Relaxed point defects in Ca4Ba4Sr4H5F19 (P-42m)

Each is one defect in a periodic cell, named by the atoms that it adds and removes. Nearby atoms may have rearranged, and its site needn't be the most stable one. Unless it was free, the lattice is the bulk crystal's, which may come from another functional.

One H vacancy (Ba16Ca16F76H19Sr16, charge +1), loosely relaxed in r2SCAN:
143
Lattice="11.5864 0 0 0 11.5864 0 0 0 17.6898" pbc="T T T"
H 2.678 0.002 0.004
H 5.795 0 -0.001
H 0.001 2.678 0.003
F 2.918 2.923 0.019
H 5.792 2.897 -0.001
H 0 5.795 -0.001
H 2.896 5.793 -0.002
H 5.792 8.692 0.002
F 8.661 8.669 0.019
H 11.581 8.912 0.005
H 8.91 11.585 0.004
Ca 7.235 1.479 1.345
Ca 4.362 4.362 1.335
Ca 10.109 4.352 1.344
Ca 1.477 7.235 1.345
Ca 7.224 7.226 1.335
Ca 4.351 10.111 1.345
Ca 1.576 1.578 1.396
Ca 10.011 10.013 1.396
F 11.585 0 2.305
F 2.912 0.044 2.633
F 5.792 -0.001 2.627
F 0.045 2.912 2.635
F 5.814 2.891 2.631
F 8.7 2.889 2.639
F 0.001 5.794 2.628
F 2.891 5.814 2.629
F 5.792 5.793 2.636
F 8.695 5.774 2.629
F 2.887 8.699 2.64
F 5.772 8.696 2.63
F 11.541 8.675 2.635
F 8.672 11.545 2.634
F 2.939 2.94 2.686
F 8.647 8.649 2.685
Ba 10.165 1.423 4.252
Ba 4.376 1.451 4.331
Ba 7.242 4.345 4.315
Ba 1.45 4.377 4.33
Ba 4.344 7.243 4.315
Ba 10.136 7.21 4.331
Ba 7.21 10.136 4.331
Ba 1.421 10.165 4.252
F 0 0 5.912
F 2.885 0 5.923
F 8.703 0.001 5.922
F 0 2.885 5.926
F 8.714 2.872 5.906
F 5.793 5.793 5.948
F 0.001 8.702 5.926
F 2.872 8.715 5.907
F 5.793 0.001 5.974
F 2.901 2.902 5.953
F 5.807 2.903 5.972
F 0 5.793 5.974
F 2.902 5.807 5.967
F 8.684 5.779 5.968
F 5.779 8.685 5.971
F 8.685 8.686 5.953
Sr 1.446 1.443 7.393
Sr 7.259 1.444 7.404
Sr 10.138 4.332 7.403
Sr 4.345 4.35 7.415
Sr 7.241 7.238 7.413
Sr 1.449 7.254 7.404
Sr 4.329 10.142 7.404
Sr 10.14 10.144 7.394
F 0 0.001 8.845
H 2.886 0.001 8.844
F 5.793 0 8.845
H 8.701 0.001 8.844
H 0.001 2.886 8.844
F 2.892 2.892 8.846
H 5.793 2.893 8.842
F 8.694 2.893 8.844
F -0.001 5.793 8.845
H 2.893 5.793 8.843
F 5.794 5.793 8.845
H 8.694 5.793 8.843
H 0.001 8.7 8.843
F 2.892 8.695 8.844
H 5.793 8.694 8.844
F 8.694 8.694 8.846
Sr 4.329 1.445 10.288
Sr 10.139 1.442 10.298
Sr 1.45 4.334 10.287
Sr 7.241 4.349 10.278
Sr 4.345 7.237 10.277
Sr 10.139 7.255 10.287
Sr 1.446 10.143 10.298
Sr 7.26 10.143 10.286
F 5.794 0 11.716
F 5.78 2.902 11.719
F 8.686 2.901 11.736
F 0 5.794 11.716
F 2.902 5.78 11.724
F 5.793 5.794 11.741
F 8.685 5.808 11.723
F 2.901 8.686 11.736
F 5.807 8.685 11.718
F 0 0.001 11.777
F 2.885 0.001 11.767
F 8.702 -0.001 11.767
F 0.001 2.885 11.762
F 2.872 2.872 11.783
F -0.001 8.702 11.764
F 8.714 8.715 11.784
Ba 1.422 1.422 13.437
Ba 7.213 1.452 13.36
Ba 4.346 4.346 13.374
Ba 10.136 4.375 13.361
Ba 1.452 7.212 13.36
Ba 7.24 7.242 13.375
Ba 4.375 10.135 13.361
Ba 10.165 10.166 13.437
F 2.889 2.889 15.05
F 8.648 2.939 15.002
F 2.937 8.649 15.002
F 5.793 0.001 15.063
F 8.674 0.043 15.055
F 5.773 2.892 15.059
F 11.548 2.916 15.054
F 0.001 5.794 15.062
F 2.892 5.774 15.062
F 5.793 5.793 15.057
F 8.695 5.814 15.062
F 0.04 8.672 15.055
F 5.813 8.694 15.06
F 8.699 8.698 15.05
F 2.917 11.549 15.058
F 0.001 0 15.379
Ca 4.352 1.477 16.344
Ca 10.01 1.578 16.288
Ca 1.475 4.351 16.344
Ca 10.111 7.237 16.345
Ca 1.576 10.01 16.289
Ca 7.235 10.109 16.342
Ca 7.225 4.36 16.353
Ca 4.361 7.227 16.354
F 8.666 2.923 17.67
H 5.793 5.795 17.687
H 8.69 5.797 17.688
F 2.917 8.664 17.671

One H vacancy (Ba16Ca16F76H19Sr16, charge -1), relaxed in r2SCAN:
143
Lattice="11.5864 0 0 0 11.5864 0 0 0 17.6898" pbc="T T T"
F 2.895 2.9 0.011
F 8.685 8.687 0.01
Ca 1.427 1.43 1.307
Ca 7.262 1.439 1.3
Ca 4.331 4.332 1.312
Ca 10.147 4.323 1.298
Ca 1.438 7.262 1.3
Ca 7.255 7.257 1.312
Ca 4.324 10.149 1.302
Ca 10.167 10.166 1.316
F 5.791 0 2.639
F 8.682 0.007 2.648
F 5.794 2.899 2.634
F 11.585 2.901 2.647
F 0.001 5.795 2.639
F 2.899 5.793 2.634
F 5.793 5.793 2.637
F 8.689 5.791 2.634
F 0.001 8.686 2.647
F 5.79 8.69 2.636
F 2.901 11.584 2.647
F 2.923 2.924 2.667
F 8.689 2.9 2.659
F 2.897 8.687 2.66
F 8.658 8.659 2.669
F 11.579 11.58 2.713
Ba 4.349 1.446 4.282
Ba 10.136 1.452 4.289
Ba 7.239 4.348 4.28
Ba 1.444 4.35 4.281
Ba 4.346 7.239 4.28
Ba 10.142 7.238 4.281
Ba 1.45 10.135 4.29
Ba 7.238 10.143 4.281
F 0.001 0.001 5.97
F 2.901 0.001 5.963
F 5.793 0 5.962
F 8.686 0.001 5.964
F 0.001 2.901 5.965
F 2.897 2.898 5.954
F 5.793 2.899 5.958
F 8.684 2.903 5.963
F 0 5.793 5.961
F 2.898 5.793 5.957
F 5.793 5.794 5.956
F 8.689 5.794 5.957
F 0.001 8.685 5.963
F 2.902 8.685 5.963
F 5.793 8.689 5.958
F 8.689 8.69 5.954
Sr 1.45 1.448 7.396
Sr 7.24 1.452 7.397
Sr 4.343 4.346 7.396
Sr 10.134 4.348 7.398
Sr 1.452 7.239 7.397
Sr 7.243 7.242 7.397
Sr 4.345 10.137 7.398
Sr 10.138 10.137 7.393
H 2.895 0.001 8.844
F 5.795 0 8.845
H 8.693 0 8.845
F 11.585 0 8.845
H 0 2.894 8.844
F 2.897 2.897 8.843
H 5.794 2.897 8.846
F 8.69 2.896 8.846
F 0.001 5.794 8.844
H 2.896 5.793 8.844
F 5.793 5.794 8.845
H 8.69 5.793 8.844
H -0.001 8.692 8.845
F 2.896 8.69 8.846
H 5.794 8.691 8.843
F 8.691 8.692 8.843
Sr 4.346 1.45 10.292
Sr 10.139 1.45 10.296
Sr 1.452 4.348 10.293
Sr 7.244 4.346 10.294
Sr 4.343 7.242 10.294
Sr 10.134 7.239 10.292
Sr 1.451 10.139 10.295
Sr 7.24 10.135 10.293
F 0.001 0 11.719
F 2.901 0 11.727
F 5.794 0.001 11.728
F 8.687 0 11.726
F 0.001 2.901 11.727
F 2.902 2.902 11.726
F 5.794 2.898 11.731
F 8.69 2.898 11.735
F 0 5.794 11.728
F 2.898 5.793 11.733
F 5.793 5.794 11.733
F 8.689 5.793 11.733
F 0 8.686 11.724
F 2.897 8.69 11.736
F 5.793 8.689 11.731
F 8.685 8.685 11.727
Ba 7.238 1.444 13.408
Ba 1.451 1.451 13.401
Ba 4.347 4.347 13.41
Ba 10.143 4.349 13.409
Ba 1.444 7.237 13.408
Ba 7.239 7.241 13.41
Ba 4.35 10.142 13.408
Ba 10.137 10.137 13.401
F 0.002 -0.001 14.979
F 2.907 0.008 15.043
F 0.005 2.902 15.041
F 2.898 2.9 15.032
F 8.664 2.923 15.023
F 2.92 8.667 15.023
F 8.688 8.689 15.031
F 11.58 8.681 15.043
F 8.686 11.584 15.042
F 5.795 -0.001 15.055
F 5.793 2.899 15.054
F 0.002 5.792 15.054
F 2.9 5.795 15.057
F 5.793 5.794 15.054
F 8.688 5.794 15.056
F 5.792 8.686 15.056
Ca 4.324 1.438 16.389
Ca 10.16 1.426 16.38
Ca 1.436 4.322 16.391
Ca 7.255 4.332 16.377
Ca 4.332 7.256 16.377
Ca 10.149 7.266 16.392
Ca 7.266 10.148 16.393
Ca 1.428 10.158 16.383
H 3.034 0 17.688
H 5.795 0.001 17.685
H 8.556 0.006 17.686
H 5.791 2.902 17.687
F 8.682 2.904 17.681
H 11.582 3.033 17.686
H 2.901 5.794 17.685
H 5.793 5.795 17.687
H 8.685 5.795 17.687
H 11.585 5.794 17.688
H 0 8.554 17.686
F 2.899 8.686 17.68
H 5.792 8.687 17.686

One H vacancy (Ba16Ca16F76H19Sr16, atomic moments summing to 0.2 μB), loosely relaxed in r2SCAN:
143
Lattice="11.5864 0 0 0 11.5864 0 0 0 17.6898" pbc="T T T"
H 5.793 0.001 -0.001
F 2.901 2.902 0.008
H 5.792 2.899 0
H -0.001 5.794 -0.001
H 2.898 5.793 -0.001
H 5.793 5.795 -0.001
H 8.688 5.794 -0.001
H 0 8.679 -0.001
H 5.793 8.69 -0.002
F 8.684 8.684 0.008
Ca 1.489 1.492 1.339
Ca 7.252 1.451 1.319
Ca 4.341 4.341 1.325
Ca 10.136 4.335 1.319
Ca 7.246 7.247 1.326
Ca 1.45 7.252 1.319
Ca 4.334 10.135 1.321
Ca 10.099 10.099 1.339
F 2.899 0.018 2.638
F 5.792 0 2.632
F 0.017 2.9 2.639
F 5.8 2.894 2.629
F 8.695 2.893 2.649
F 0 5.794 2.632
F 2.894 5.799 2.628
F 5.793 5.793 2.631
F 8.693 5.787 2.629
F 2.891 8.694 2.649
F 5.786 8.693 2.63
F 11.569 8.687 2.638
F 8.685 11.572 2.638
F 11.583 11.584 2.58
F 2.912 2.913 2.662
F 8.674 8.675 2.662
Ba 4.359 1.449 4.302
Ba 10.147 1.439 4.28
Ba 7.241 4.346 4.294
Ba 1.448 4.36 4.301
Ba 4.345 7.241 4.293
Ba 10.139 7.228 4.302
Ba 1.438 10.148 4.28
Ba 7.227 10.139 4.301
F 0.001 0.001 5.944
F 2.894 0.002 5.945
F 8.692 -0.001 5.946
F 0.001 2.895 5.948
F 2.898 2.899 5.95
F 8.697 2.891 5.938
F 0 8.692 5.945
F 2.891 8.697 5.938
F 8.687 8.688 5.949
F 5.793 0 5.963
F 5.799 2.899 5.959
F 0 5.793 5.962
F 2.898 5.8 5.96
F 5.793 5.794 5.951
F 8.688 5.787 5.959
F 5.787 8.689 5.963
Sr 1.448 1.446 7.398
Sr 7.248 1.449 7.399
Sr 4.345 4.346 7.401
Sr 10.138 4.34 7.403
Sr 1.447 7.25 7.4
Sr 7.243 7.24 7.403
Sr 4.335 10.142 7.403
Sr 10.141 10.138 7.394
H 2.894 0 8.844
F 5.796 0 8.845
H 8.693 0 8.844
F 11.584 0 8.845
H 0 2.894 8.842
F 2.896 2.898 8.844
H 5.794 2.898 8.846
F 8.691 2.894 8.846
F 0.002 5.794 8.845
H 2.898 5.794 8.843
F 5.792 5.794 8.845
H 8.689 5.793 8.844
H 0 8.693 8.846
F 2.896 8.689 8.846
H 5.793 8.69 8.842
F 8.691 8.694 8.844
Sr 4.336 1.445 10.288
Sr 10.141 1.449 10.296
Sr 1.446 4.338 10.291
Sr 7.243 4.348 10.287
Sr 4.345 7.241 10.291
Sr 10.138 7.248 10.288
Sr 1.449 10.142 10.293
Sr 7.248 10.139 10.292
F 0 0 11.746
F 2.894 -0.001 11.745
F 5.793 0.001 11.728
F 8.693 0.002 11.744
F -0.001 2.895 11.746
F 5.787 2.898 11.727
F 8.688 2.899 11.74
F 0 5.795 11.728
F 2.898 5.787 11.73
F 5.793 5.793 11.74
F 8.688 5.8 11.731
F 0.001 8.693 11.742
F 2.898 8.689 11.74
F 5.799 8.688 11.731
F 2.891 2.89 11.752
F 8.697 8.697 11.752
Ba 1.439 1.439 13.41
Ba 7.228 1.448 13.388
Ba 4.346 4.346 13.396
Ba 10.139 4.36 13.388
Ba 1.448 7.227 13.388
Ba 7.241 7.241 13.396
Ba 4.36 10.139 13.388
Ba 10.147 10.148 13.41
F 2.891 2.894 15.04
F 8.676 2.911 15.028
F 2.91 8.677 15.027
F 8.694 8.695 15.04
F 0.001 -0.001 15.109
F 5.794 -0.001 15.059
F 8.687 0.018 15.052
F 5.788 2.894 15.059
F 11.57 2.9 15.052
F 0.001 5.792 15.058
F 2.895 5.789 15.061
F 5.794 5.794 15.059
F 8.693 5.799 15.061
F 0.015 8.685 15.051
F 5.799 8.692 15.061
F 2.902 11.572 15.052
Ca 4.334 1.452 16.368
Ca 10.097 1.49 16.352
Ca 1.45 4.335 16.371
Ca 7.246 4.341 16.363
Ca 4.341 7.247 16.363
Ca 10.136 7.253 16.37
Ca 1.489 10.097 16.351
Ca 7.253 10.135 16.371
H 2.91 0 17.688
H 8.678 0.001 17.687
H -0.001 2.91 17.687
F 8.683 2.905 17.682
F 2.902 8.684 17.682
